Relaxed structures: P-4m2 AlInAs2(112) [zincblende (110)] on Ia-3 Dy2O3(110)

3 cells of AlInAs2(112) on 2 of Dy2O3(110), with [20-1] along [001]; the film is strained by +4.2% and +3.9% in the plane and −2.4% along its normal. The learned potential PET-MAD placed the film on the substrate, for up to three pairs of terminations. DFT then relaxed up to 6 Å on each side of the interface, with the rest of the substrate held and the rest of the film rigid, and the same atoms of each slab alone.

The interface (33 Al, 66 As, 80 Dy, 33 In and 120 O atoms), relaxed in r2SCAN+rVV10:
332
Lattice="6.1025 8.6302 0 -12.205 8.6302 0 0 0 53.76" pbc="T T F"
O -3.74 7.994 7.047
O 5.414 7.994 7.047
O -7.06 9.449 7.036
O 2.094 9.449 7.036
O -5.233 5.131 7.118
Dy 1.732 5.115 7.079
Dy -1.32 13.746 7.079
O -8.284 13.761 7.118
O -0.434 5.513 7.244
O -3.485 14.143 7.244
Dy -1.75 7.255 7.297
Dy -7.833 11.553 7.281
Dy 1.32 11.553 7.281
Dy -4.801 15.885 7.297
O 2.042 3.065 7.368
O -2.672 3.267 7.432
O -1.009 11.695 7.368
O -5.723 11.897 7.432
Dy -4.907 9.812 7.458
Dy 4.247 9.812 7.458
Dy -4.766 6.594 8.662
Dy 4.388 6.594 8.662
O -9.911 8.537 8.666
O -0.758 8.537 8.666
O -7.12 6.392 8.792
O 2.034 6.392 8.792
Dy -1.495 4.277 8.916
Dy -4.546 12.907 8.916
O -0.49 2.267 8.95
Dy -7.655 8.612 8.982
Dy 1.499 8.612 8.982
O -3.541 10.897 8.95
O -2.559 6.322 9.069
O -5.611 14.952 9.069
O -5.421 8.723 9.317
O 3.733 8.723 9.317
Dy -10.522 10.642 9.268
Dy -1.368 10.642 9.268
O -8.19 10.804 9.308
O 0.964 10.804 9.308
O -2.567 3.245 10.731
O -5.09 5.603 10.708
Dy -1.329 7.393 10.683
O -5.618 11.875 10.731
O -8.141 14.234 10.708
Dy -4.38 16.023 10.683
O -0.474 5.253 10.814
O -3.526 13.883 10.814
Dy -1.348 1.363 10.894
Dy -7.429 5.671 10.91
Dy 1.725 5.671 10.91
Dy -4.399 9.993 10.894
O 2.048 3.466 10.98
O -1.004 12.096 10.98
Dy -4.761 3.39 11.132
O -8.321 7.826 11.053
O 0.833 7.826 11.053
O -11.358 9.418 11.07
O -2.204 9.418 11.07
Dy -7.813 12.021 11.132
O -5.25 8.624 12.445
O 3.904 8.624 12.445
Dy -1.722 4.454 12.524
O -2.324 6.708 12.533
Dy -4.774 13.084 12.524
O -5.375 15.338 12.533
O -8.427 10.47 12.676
O 0.727 10.47 12.676
Dy 1.526 2.158 12.765
Dy -4.577 6.473 12.765
Dy 4.577 6.473 12.765
Dy -1.526 10.788 12.765
O -0.727 2.476 12.853
O -3.779 11.106 12.853
O -6.83 6.237 12.996
O 2.324 6.237 12.996
Dy -7.431 8.491 13.005
Dy 1.722 8.491 13.005
O -3.904 4.321 13.084
O -6.955 12.951 13.084
Dy -1.329 0.94 14.392
Dy -4.38 9.57 14.392
O 2.199 3.51 14.468
O -0.852 5.114 14.479
O -0.852 12.14 14.468
O -3.904 13.744 14.479
Dy -1.722 7.273 14.633
O -11.208 9.486 14.556
O -2.054 9.486 14.556
Dy -7.825 11.588 14.633
Dy 1.329 11.588 14.633
Dy -4.774 15.904 14.633
O -8.679 7.698 14.71
O 0.475 7.698 14.71
O -4.048 7.374 14.788
O 5.106 7.374 14.788
O -6.577 9.716 14.798
O 2.576 9.716 14.798
Dy -7.825 5.533 14.874
Dy 1.329 5.533 14.874
O -3.779 4.233 16.182
O -6.83 12.863 16.182
O -0.997 2.112 16.27
Dy 1.329 2.297 16.261
O -4.048 10.743 16.27
Dy -1.722 10.927 16.261
O -6.577 6.612 16.413
O 2.576 6.612 16.413
Dy -1.526 4.315 16.502
Dy -7.628 8.63 16.502
Dy 1.526 8.63 16.502
Dy -4.577 12.945 16.502
O -8.679 10.648 16.59
O 0.475 10.648 16.59
Dy -4.38 6.334 16.742
O -2.054 6.518 16.733
Dy -7.431 14.964 16.742
O -5.106 15.148 16.733
O 0.727 4.397 16.821
O -2.324 13.028 16.821
Dy -4.38 3.097 18.129
Dy -7.432 11.727 18.129
O -8.679 7.545 18.205
O 0.475 7.545 18.205
O -11.208 9.887 18.215
O -2.054 9.887 18.215
O -6.577 9.563 18.294
O 2.576 9.563 18.294
Dy -1.329 1.357 18.37
Dy -7.431 5.672 18.37
Dy 1.722 5.672 18.37
O -4.048 7.774 18.447
O 5.106 7.774 18.447
Dy -4.38 9.987 18.37
O -2.199 3.516 18.525
O -5.25 5.12 18.535
O -5.25 12.146 18.525
O -8.301 13.75 18.535
Dy -10.876 7.691 18.611
Dy -1.722 7.691 18.611
O -2.189 12.868 19.893
O 0.876 4.346 19.973
Dy 1.297 8.768 19.957
O 0.681 11.035 20
Dy -7.812 8.775 20.051
O -8.326 11.057 20.1
O -5.379 14.746 20.104
O -2.331 6.187 20.194
Dy -4.576 6.487 20.222
Dy -10.66 10.795 20.216
Dy -7.626 15.093 20.229
O -6.815 6.806 20.285
Dy -1.535 10.739 20.299
O -0.695 1.96 20.422
O 2.311 6.801 20.37
O -9.988 8.661 20.415
Dy -1.31 4.197 20.464
O -0.887 8.582 20.537
Dy -4.373 12.768 20.458
O -3.804 10.483 20.57
Dy -7.41 5.255 21.822
O 2.146 9.483 21.838
O 5.258 7.839 21.878
O -5.109 5.162 21.957
Dy 1.77 5.263 21.953
O -8.138 13.81 22.028
Dy -4.747 15.886 22.031
O -2.575 3.476 22.147
O -3.965 7.805 22.091
Dy 1.377 11.611 22.094
O -3.479 14.027 22.121
O 2.144 3.093 22.242
Dy -1.758 7.328 22.175
O -6.927 9.502 22.159
Dy -7.823 11.617 22.185
Dy 4.322 9.832 22.294
O -5.534 11.968 22.27
O -0.477 5.481 22.369
O -0.958 11.668 22.4
Dy -4.767 9.867 22.555
O -9.74 8.771 23.093
O -7.077 6.66 23.404
O -0.73 8.826 23.352
O -0.534 2.377 23.547
Dy -4.942 6.548 23.663
Dy 4.496 6.722 23.693
Dy 1.57 8.513 23.738
O -5.65 14.816 23.721
Dy -4.46 13.113 23.843
Dy -1.418 4.294 23.904
O 2.191 6.366 23.904
Dy -10.737 10.463 23.928
Dy -7.835 8.562 24.041
O 3.699 8.673 24.057
O 1.433 10.804 24.232
O -2.835 5.983 24.339
Dy -1.069 10.647 24.315
O -3.356 10.94 24.425
O -5.492 8.7 24.456
O -8.641 10.683 24.84
Al 1.792 10.901 26.009
In -3.504 15.028 26.042
As 0.818 3.998 26.125
As -5.624 4.399 26.084
In 1.94 6.319 26.228
As -4.932 8.601 26.234
Al -3.905 10.902 26.167
As -10.943 8.778 26.277
In -3.601 6.143 26.407
As 0.724 8.707 26.412
As -5.467 12.743 26.358
Al -9.415 10.773 26.453
As -2.302 2.271 27.784
In 5.416 8.714 27.971
As -2.163 10.926 28.005
Al -0.61 4.127 28.135
As 3.925 6.416 28.086
In -6.851 8.533 28.238
Al -0.707 13.042 28.24
Al -6.752 13.016 28.33
As -2.045 6.24 28.42
As -8.328 6.358 28.38
In -0.84 8.634 28.423
As -8.067 10.906 28.409
As -5.214 4.346 30.145
As 0.889 4.36 30.123
Al 2.402 6.45 30.142
In 2.409 10.754 30.096
In -3.757 10.817 30.174
As -5.179 13.089 30.217
Al -3.754 6.393 30.256
As -11.447 8.518 30.253
As -5.161 8.506 30.269
In -9.932 10.701 30.262
Al -3.772 15.167 30.267
As 0.911 8.514 30.362
In -0.723 4.292 32.243
As -8.285 6.549 32.165
As -2.182 6.549 32.165
As 3.92 6.549 32.165
Al -6.783 8.605 32.242
Al -0.681 8.605 32.242
Al 5.422 8.605 32.242
In -6.825 12.922 32.243
In -0.723 12.922 32.243
As -2.181 2.032 32.319
As -8.283 10.662 32.319
As -2.181 10.662 32.319
As -11.336 8.69 34.193
As -5.234 8.69 34.193
As 0.869 8.69 34.193
As -5.232 4.173 34.347
As 0.87 4.173 34.347
In -3.774 6.434 34.27
In 2.328 6.433 34.27
Al -9.835 10.747 34.27
Al -3.732 10.747 34.27
Al 2.371 10.747 34.27
As -5.232 12.804 34.347
In -3.774 15.064 34.27
As -2.182 2.202 36.221
As -8.285 10.832 36.221
As -2.182 10.832 36.221
Al -0.681 4.258 36.297
In -6.825 8.575 36.298
In -0.723 8.575 36.298
In 5.38 8.575 36.298
Al -6.783 12.889 36.297
Al -0.681 12.889 36.297
As -8.283 6.315 36.375
As -2.181 6.315 36.375
As 3.922 6.315 36.375
As -5.234 4.343 38.248
As 0.869 4.343 38.248
As -5.234 12.973 38.248
Al -3.732 6.4 38.325
Al 2.37 6.4 38.325
In -9.877 10.716 38.326
In -3.774 10.716 38.326
In 2.328 10.716 38.326
Al -3.732 15.03 38.325
As -11.334 8.457 38.402
As -5.232 8.457 38.402
As 0.87 8.457 38.402
As -8.285 6.485 40.276
As -2.182 6.485 40.276
As 3.92 6.485 40.276
As -2.181 1.968 40.43
In -0.723 4.228 40.353
Al -6.783 8.541 40.353
Al -0.681 8.541 40.353
Al 5.422 8.541 40.353
As -8.283 10.598 40.43
As -2.181 10.598 40.43
In -6.825 12.858 40.353
In -0.723 12.858 40.353
As -11.37 8.635 42.322
As -5.268 8.635 42.322
As 0.835 8.635 42.322
In -3.795 6.38 42.358
In 2.307 6.38 42.358
Al -9.842 10.679 42.36
Al -3.74 10.679 42.36
Al 2.363 10.679 42.36
In -3.795 15.01 42.358
As -5.248 4.11 42.468
As 0.854 4.11 42.468
As -5.249 12.74 42.468
As -2.167 2.136 44.322
As -8.27 10.767 44.322
As -2.167 10.767 44.322
Al -0.687 4.197 44.459
As -8.264 6.251 44.481
As -2.162 6.251 44.481
As 3.941 6.251 44.481
In -6.811 8.505 44.504
In -0.709 8.505 44.504
In 5.394 8.505 44.504
Al -6.789 12.827 44.459
Al -0.687 12.827 44.459
Al -4.15 6.316 45.902
Al 1.952 6.316 45.902
Al -4.15 14.946 45.902
In -10.295 10.688 45.973
In -4.192 10.688 45.973
In 1.91 10.688 45.973
As -5.462 4.319 46.535
As 0.64 4.319 46.535
As -5.462 12.949 46.535
As -11.377 8.368 46.671
As -5.275 8.368 46.671
As 0.828 8.368 46.671

The strained slab of P-4m2 AlInAs2(112) [zincblende (110)] alone (33 Al, 66 As and 33 In atoms), relaxed in r2SCAN+rVV10:
132
Lattice="6.1025 8.6302 0 -12.205 8.6302 0 0 0 34.56" pbc="T T F"
As -11.435 8.751 6.903
As -5.333 8.751 6.904
As 0.769 8.751 6.903
As -5.532 4.177 7.037
As 0.571 4.178 7.036
As -5.532 12.807 7.036
In -4.258 6.432 7.594
In 1.844 6.433 7.594
In -4.258 15.062 7.594
Al -10.336 10.813 7.697
Al -4.234 10.813 7.697
Al 1.869 10.813 7.697
As -2.224 2.244 9.089
Al -0.743 4.303 9.123
In -6.871 8.613 9.063
In -0.768 8.613 9.063
In 5.334 8.613 9.063
As -8.327 10.874 9.089
As -2.224 10.874 9.089
Al -6.845 12.933 9.123
Al -0.743 12.933 9.123
As -8.328 6.358 9.251
As -2.226 6.359 9.251
As 3.877 6.359 9.251
As -5.305 4.39 11.115
As 0.798 4.39 11.115
As -5.305 13.02 11.115
Al -3.8 6.454 11.215
Al 2.303 6.454 11.215
As -11.43 8.499 11.249
As -5.327 8.498 11.249
As 0.775 8.498 11.249
In -9.952 10.749 11.215
In -3.849 10.749 11.215
In 2.253 10.748 11.215
Al -3.8 15.084 11.215
As -8.346 6.534 13.149
As -2.243 6.534 13.149
As 3.859 6.534 13.149
In -0.784 4.277 13.226
Al -6.844 8.591 13.226
Al -0.742 8.591 13.226
Al 5.361 8.591 13.226
In -6.886 12.907 13.226
In -0.784 12.907 13.226
As -2.241 2.017 13.303
As -8.344 10.647 13.303
As -2.241 10.647 13.303
As -11.397 8.675 15.177
As -5.294 8.675 15.177
As 0.808 8.675 15.177
As -5.293 4.159 15.331
As 0.81 4.159 15.331
In -3.835 6.419 15.254
In 2.268 6.419 15.254
Al -9.895 10.732 15.253
Al -3.793 10.732 15.253
Al 2.31 10.732 15.253
As -5.293 12.789 15.331
In -3.835 15.049 15.254
As -2.243 2.187 17.204
As -8.346 10.817 17.204
As -2.243 10.817 17.204
Al -0.742 4.243 17.281
In -6.886 8.56 17.282
In -0.784 8.56 17.282
In 5.319 8.56 17.282
Al -6.844 12.874 17.281
Al -0.742 12.874 17.281
As -8.344 6.3 17.358
As -2.241 6.3 17.358
As 3.861 6.3 17.358
As -5.294 4.328 19.232
As 0.808 4.328 19.232
As -5.294 12.958 19.232
Al -3.793 6.385 19.309
Al 2.31 6.385 19.309
In -9.937 10.702 19.309
In -3.835 10.702 19.309
In 2.267 10.702 19.309
Al -3.793 15.015 19.309
As -11.395 8.442 19.386
As -5.293 8.442 19.386
As 0.81 8.442 19.386
In -0.784 4.213 21.337
As -8.346 6.47 21.26
As -2.243 6.47 21.26
As 3.859 6.47 21.26
Al -6.844 8.527 21.337
Al -0.742 8.527 21.337
Al 5.361 8.527 21.337
In -6.886 12.843 21.337
In -0.784 12.843 21.337
As -2.241 1.953 21.414
As -8.344 10.583 21.414
As -2.241 10.583 21.414
In -3.856 6.365 23.341
In 2.247 6.365 23.341
As -11.431 8.62 23.305
As -5.328 8.62 23.305
As 0.774 8.62 23.305
Al -9.903 10.665 23.343
Al -3.801 10.665 23.343
Al 2.302 10.665 23.343
In -3.856 14.996 23.341
As -5.309 4.095 23.452
As 0.793 4.095 23.452
As -5.309 12.725 23.452
As -2.228 2.122 25.306
As -8.331 10.752 25.306
As -2.228 10.752 25.306
Al -0.747 4.182 25.443
Al -6.85 12.812 25.443
Al -0.748 12.812 25.443
As -8.325 6.236 25.465
As -2.222 6.236 25.465
As 3.88 6.236 25.465
In -6.872 8.49 25.488
In -0.77 8.49 25.488
In 5.333 8.49 25.488
Al -4.211 6.301 26.886
Al 1.892 6.301 26.886
Al -4.211 14.931 26.886
In -10.355 10.673 26.956
In -4.253 10.673 26.956
In 1.849 10.673 26.956
As -5.523 4.304 27.519
As 0.58 4.304 27.519
As -5.523 12.934 27.519
As -11.438 8.353 27.654
As -5.335 8.353 27.654
As 0.767 8.353 27.654

The interface (33 Al, 66 As, 80 Dy, 33 In and 120 O atoms), relaxed in r2SCAN+rVV10:
332
Lattice="6.1025 8.6302 0 -12.205 8.6302 0 0 0 53.76" pbc="T T F"
O 0.855 4.252 6.903
O -2.197 12.883 6.903
O -8.381 10.965 6.964
O 0.773 10.965 6.964
O -2.51 5.915 7.121
Dy -7.895 8.844 7.09
Dy 1.259 8.844 7.09
O -5.561 14.545 7.121
O -6.71 6.97 7.161
O 2.444 6.97 7.161
Dy 1.538 2.22 7.27
Dy -4.55 6.518 7.299
Dy 4.603 6.518 7.299
Dy -1.514 10.85 7.27
Dy -1.242 4.162 7.447
Dy -4.293 12.792 7.447
O -0.663 1.954 7.473
O -9.94 8.647 7.512
O -0.786 8.647 7.512
O -3.714 10.584 7.473
Dy -7.433 5.336 8.614
Dy 1.72 5.336 8.614
O -5.121 5.219 8.891
Dy -1.712 7.254 8.928
O -3.91 7.819 8.852
O 5.244 7.819 8.852
O -6.963 9.442 8.913
O 2.191 9.442 8.913
O -8.172 13.849 8.891
Dy -4.764 15.884 8.928
Dy -7.804 11.621 9.004
Dy 1.349 11.621 9.004
O -2.562 3.377 9.149
O -0.466 5.39 9.149
O -5.613 12.008 9.149
O -3.517 14.021 9.149
O 2.08 3.1 9.189
O -0.971 11.73 9.189
Dy -1.689 1.255 9.254
Dy -4.74 9.885 9.254
O -7.102 6.427 10.64
O 2.052 6.427 10.64
O -9.888 8.53 10.564
O -0.734 8.53 10.564
Dy -4.781 6.618 10.684
Dy 4.372 6.618 10.684
O -0.462 2.306 10.829
O -3.514 10.936 10.829
Dy -1.512 4.323 10.904
Dy -7.633 8.63 10.916
Dy 1.521 8.63 10.916
Dy -4.564 12.954 10.904
O -2.577 6.33 10.967
O -5.628 14.96 10.967
Dy -10.474 10.652 11.132
Dy -1.32 10.652 11.132
O -8.157 10.84 11.132
O 0.997 10.84 11.132
O -5.364 8.703 11.227
O 3.79 8.703 11.227
Dy -10.483 7.412 12.529
Dy -1.329 7.412 12.529
O -2.576 3.229 12.604
O -5.106 5.572 12.615
O -5.628 11.86 12.604
O -8.157 14.202 12.615
O -0.475 5.247 12.693
O -3.526 13.878 12.693
Dy -1.329 1.357 12.769
O 2.054 3.459 12.846
Dy -7.431 5.672 12.769
Dy 1.722 5.672 12.769
Dy -4.38 9.987 12.769
O -0.997 12.089 12.846
O -8.301 7.831 12.924
O 0.852 7.831 12.924
O -11.353 9.435 12.935
O -2.199 9.435 12.935
Dy -4.774 3.375 13.01
Dy -7.825 12.006 13.01
O -5.25 8.624 14.318
O 3.904 8.624 14.318
Dy -1.722 4.454 14.397
O -2.324 6.708 14.407
Dy -4.774 13.084 14.397
O -5.375 15.338 14.407
O -8.427 10.47 14.55
O 0.727 10.47 14.55
Dy 1.526 2.158 14.638
Dy -4.577 6.473 14.638
Dy 4.577 6.473 14.638
Dy -1.526 10.788 14.638
O -0.727 2.476 14.726
O -3.779 11.106 14.726
O -6.83 6.237 14.869
O 2.324 6.237 14.869
Dy -7.431 8.491 14.879
Dy 1.722 8.491 14.879
O -3.904 4.321 14.958
O -6.955 12.951 14.958
Dy -1.329 0.94 16.266
O 2.199 3.51 16.341
Dy -4.38 9.57 16.266
O -0.852 12.14 16.341
O -0.852 5.114 16.352
O -11.208 9.486 16.43
O -2.054 9.486 16.43
O -3.904 13.744 16.352
Dy -1.722 7.273 16.506
Dy -7.825 11.588 16.506
Dy 1.329 11.588 16.506
Dy -4.774 15.904 16.506
O -8.679 7.698 16.583
O 0.475 7.698 16.583
Dy -7.825 5.533 16.747
Dy 1.329 5.533 16.747
O -4.048 7.374 16.661
O 5.106 7.374 16.661
O -6.577 9.716 16.672
O 2.576 9.716 16.672
O -0.997 2.112 18.144
Dy 1.329 2.297 18.134
O -3.779 4.233 18.055
O -4.048 10.743 18.144
Dy -1.722 10.927 18.134
O -6.83 12.863 18.055
O -6.577 6.612 18.287
O 2.576 6.612 18.287
Dy -1.526 4.315 18.375
Dy -7.628 8.63 18.375
Dy 1.526 8.63 18.375
Dy -4.577 12.945 18.375
O -8.679 10.648 18.463
O 0.475 10.648 18.463
Dy -4.38 6.334 18.616
O -2.054 6.518 18.606
Dy -7.431 14.964 18.616
O -5.106 15.148 18.606
O 0.727 4.397 18.695
O -2.324 13.028 18.695
Dy -4.378 3.12 20.019
O 0.489 7.525 20.048
Dy -7.427 11.724 19.979
O -8.681 7.516 20.065
O -6.562 9.563 20.118
O 2.595 9.588 20.13
O -11.238 9.938 20.104
O -2.019 9.871 20.119
Dy 1.73 5.666 20.232
Dy -4.367 9.941 20.2
Dy -1.331 1.403 20.314
Dy -7.404 5.669 20.284
O -3.997 7.753 20.306
O 5.132 7.777 20.309
O -5.231 12.143 20.348
O -5.258 5.154 20.364
Dy -10.883 7.757 20.434
O -8.287 13.736 20.38
O -2.185 3.565 20.503
Dy -1.69 7.668 20.487
Dy 1.407 8.744 21.842
Dy -7.835 8.828 21.831
O 0.655 10.982 21.829
O -8.452 11.056 21.809
O 0.787 4.422 21.862
O 2.415 6.77 22.125
O -5.224 14.844 22.06
Dy -7.587 15.068 22.125
Dy 1.527 2.274 22.161
O -2.256 6.173 22.186
Dy -4.554 6.506 22.158
O -6.799 6.879 22.186
O -3.738 10.607 22.223
Dy -1.506 10.704 22.208
Dy -4.395 12.791 22.211
O -2.123 13.024 22.194
O -0.781 8.572 22.406
O -10.038 8.744 22.398
O -0.746 2.027 22.476
Dy -1.329 4.186 22.602
O -5.297 4.873 23.349
O 5.256 7.989 23.453
O -6.771 9.538 23.52
O 2.416 9.594 23.542
Dy 1.882 5.285 23.706
O -3.77 8.017 23.671
O -5.677 12.061 23.661
Dy -7.308 5.563 23.826
Dy -4.848 16.122 23.808
Dy -1.749 7.394 23.927
Dy 1.277 11.459 23.909
Dy -7.795 11.58 23.915
O 2.201 3.194 23.994
Dy -4.805 9.969 23.98
O -8.025 13.911 24.088
Dy 4.385 9.784 24.235
O -2.629 3.348 24.398
O -0.236 5.369 24.411
O -0.912 10.647 24.456
O -9.015 6.876 24.831
In 4.529 6.442 26.001
As 1.969 7.248 26.004
Al 0.128 5.489 26.201
Al -1.287 10.974 26.169
As -3.701 11.645 26.248
As -5.939 4.353 26.329
As -11.814 8.619 26.312
In -3.217 4.036 26.424
Al -9.214 7.766 26.358
As -7.904 9.918 26.356
As -2.093 6.331 26.582
In -5.414 9.788 27.146
As 1.016 3.642 27.954
Al -0.229 1.434 28.234
In 1.725 8.654 28.231
As -0.851 9.398 28.155
As -6.848 13.689 28.204
As -2.684 2.169 28.256
As -8.981 6.354 28.334
In -8.571 11.612 28.256
Al -4.377 12.959 28.25
In -6.396 5.75 28.455
Al -2.329 7.415 28.65
As -4.777 7.897 28.704
In 0.774 5.056 30.239
As -12.074 8.619 30.248
Al -3.284 3.599 30.301
As -1.838 5.695 30.348
In -1.292 10.873 30.303
As -3.943 11.505 30.257
Al -7.401 15.123 30.257
As 2.37 7.241 30.38
In -9.473 8.004 30.354
As -7.893 10.175 30.415
As -5.712 4.316 30.511
Al -5.461 9.48 30.482
As -2.91 2.151 32.293
As -4.944 7.904 32.293
As -6.978 13.658 32.293
In -0.296 1.527 32.371
As 1.349 3.655 32.447
Al -6.383 5.803 32.37
As -8.822 6.532 32.447
In -2.33 7.28 32.371
Al 1.754 8.68 32.37
As -0.685 9.408 32.447
Al -8.417 11.556 32.37
In -4.364 13.034 32.371
As -5.946 4.314 34.321
As 2.191 7.19 34.321
As -7.98 10.067 34.321
In -3.332 3.69 34.398
Al 0.752 5.089 34.398
Al -9.419 7.966 34.398
In -5.366 9.443 34.398
Al -1.282 10.843 34.398
In -7.4 15.197 34.398
As -1.687 5.818 34.475
As -11.858 8.694 34.475
As -3.721 11.571 34.475
As 1.189 3.6 36.349
As -8.982 6.477 36.349
As -0.846 9.353 36.349
Al -0.25 1.498 36.425
In -6.368 5.853 36.426
Al -2.284 7.252 36.425
In 1.769 8.729 36.426
In -8.402 11.606 36.426
Al -4.318 13.005 36.425
As -2.689 2.227 36.503
As -4.723 7.981 36.503
As -6.757 13.734 36.503
As -1.848 5.763 38.376
As -12.018 8.639 38.376
As -3.882 11.516 38.376
Al -3.286 3.661 38.453
As -5.725 4.39 38.53
In 0.767 5.139 38.454
As 2.411 7.267 38.53
In -9.404 8.016 38.454
Al -5.32 9.415 38.453
As -7.759 10.143 38.53
In -1.268 10.892 38.454
Al -7.354 15.168 38.453
As -2.849 2.172 40.404
As -4.884 7.926 40.404
As -6.918 13.679 40.404
In -0.235 1.548 40.481
Al -6.322 5.824 40.481
In -2.269 7.302 40.481
Al 1.814 8.701 40.481
Al -8.356 11.578 40.481
In -4.304 13.055 40.481
As 1.409 3.676 40.558
As -8.761 6.553 40.558
As -0.625 9.43 40.558
As -5.905 4.364 42.45
As 2.232 7.241 42.45
As -7.939 10.118 42.45
In -3.289 3.727 42.485
Al 0.813 5.119 42.488
Al -9.358 7.996 42.488
In -5.323 9.481 42.485
Al -1.221 10.872 42.488
In -7.357 15.234 42.485
As -1.633 5.854 42.596
As -11.803 8.731 42.596
As -3.667 11.608 42.596
As 1.255 3.607 44.45
As -8.916 6.484 44.45
As -0.779 9.361 44.45
Al -0.194 1.525 44.587
As -2.622 2.231 44.609
In -6.297 5.863 44.632
Al -2.228 7.278 44.587
As -4.656 7.984 44.609
In 1.84 8.74 44.632
In -8.331 11.617 44.632
Al -4.262 13.032 44.587
As -6.69 13.738 44.609
Al -3.346 4.083 46.03
Al 4.79 6.96 46.03
Al -5.38 9.837 46.03
In 0.655 5.543 46.101
In -9.516 8.419 46.101
In -1.379 11.296 46.101
As 0.134 0.233 46.663
As -1.901 5.986 46.663
As -3.935 11.74 46.663
As -5.656 4.46 46.798
As 2.481 7.337 46.798
As -7.69 10.213 46.798
